Relaxed point defects in PbSn4Hg5Li10Te20 (I-4)

Each is one defect in a periodic cell, named by the atoms that it adds and removes. Nearby atoms may have rearranged, and its site needn't be the most stable one. Unless it was free, the lattice is the bulk crystal's, which may come from another functional.

One interstitial Cu atom (CuHg10Li20Pb2Sn8Te40), relaxed in r2SCAN+rVV10 with the lattice free:
81
Lattice="-0.0001 0.0001 12.641 -0.0229 14.3101 -0.0001 -14.3783 14.3329 -12.6411" pbc="T T T"
Te -13.636 19.414 -10.872
Li -11.49 12.929 -9.437
Li -12.944 17.207 -9.381
Te -12.363 22.212 -8.076
Te -9.369 13.694 -7.952
Te -10.766 17.878 -7.95
Te -13.657 26.471 -7.971
Sn -12.957 24.337 -6.355
Hg -8.604 11.485 -6.323
Sn -10.079 15.778 -6.279
Hg -11.557 20.088 -6.321
Pb -7.211 21.473 -6.286
Te -13.747 19.326 -4.66
Te -10.85 25.016 -4.692
Te -6.426 12.178 -4.615
Te -12.174 15.065 -4.607
Te -7.973 16.458 -4.615
Te -9.422 20.75 -4.583
Li -11.501 12.851 -3.182
Li -12.897 17.24 -3.16
Li -4.229 5.73 -3.145
Li -5.781 10.009 -3.119
Li -7.2 14.318 -3.136
Li -8.619 18.627 -3.119
Li -10.17 22.906 -3.145
Te -7.984 9.333 -1.665
Te -9.347 13.529 -1.667
Te -5.053 15.107 -1.667
Te -6.416 19.303 -1.665
Te -13.697 26.433 -1.746
Te -3.64 10.751 -1.619
Te -10.759 17.885 -1.619
Te -2.16 6.549 -1.53
Te -12.239 22.087 -1.53
Sn -8.642 11.445 0.01
Pb -0.022 14.307 0.022
Sn -5.758 17.191 0.01
Hg -7.211 21.473 -0.016
Hg -1.491 4.16 0.063
Li -0.011 7.152 0.107
Sn -2.988 8.684 0.087
Hg -4.37 12.962 0.066
Hg -10.029 15.675 0.066
Sn -11.412 19.952 0.087
Hg -12.908 24.476 0.062
Te -5.057 7.908 1.735
Te -10.718 10.771 1.735
Te -6.565 12.158 1.687
Te -7.834 16.478 1.687
Te -3.682 17.865 1.735
Te -9.342 20.728 1.735
Te -0.764 9.222 1.77
Te -2.212 13.542 1.767
Te -12.188 15.094 1.767
Li -4.269 5.761 3.174
Cu -0.011 7.152 3.158
Li -5.786 10.062 3.206
Li -7.2 14.318 3.195
Li -2.91 15.707 3.204
Li -8.613 18.574 3.206
Li -10.13 22.875 3.174
Li -1.456 11.429 3.26
Te -2.037 6.424 4.565
Te -7.955 9.324 4.611
Te -6.445 19.312 4.611
Te -0.743 2.165 4.67
Te -3.634 10.758 4.691
Te -5.031 14.942 4.689
Sn -1.442 4.299 6.286
Hg -2.842 8.548 6.32
Hg -5.796 17.151 6.318
Sn -4.32 12.858 6.362
Hg -0.022 14.307 6.381
Te -3.55 3.62 7.949
Te -0.653 9.31 7.981
Te -2.226 13.571 8.034
Te -4.977 7.886 8.058
Li -0.011 7.152 9.462
Li -1.503 11.396 9.481
Li -2.898 15.786 9.459
Te -0.703 2.203 10.895
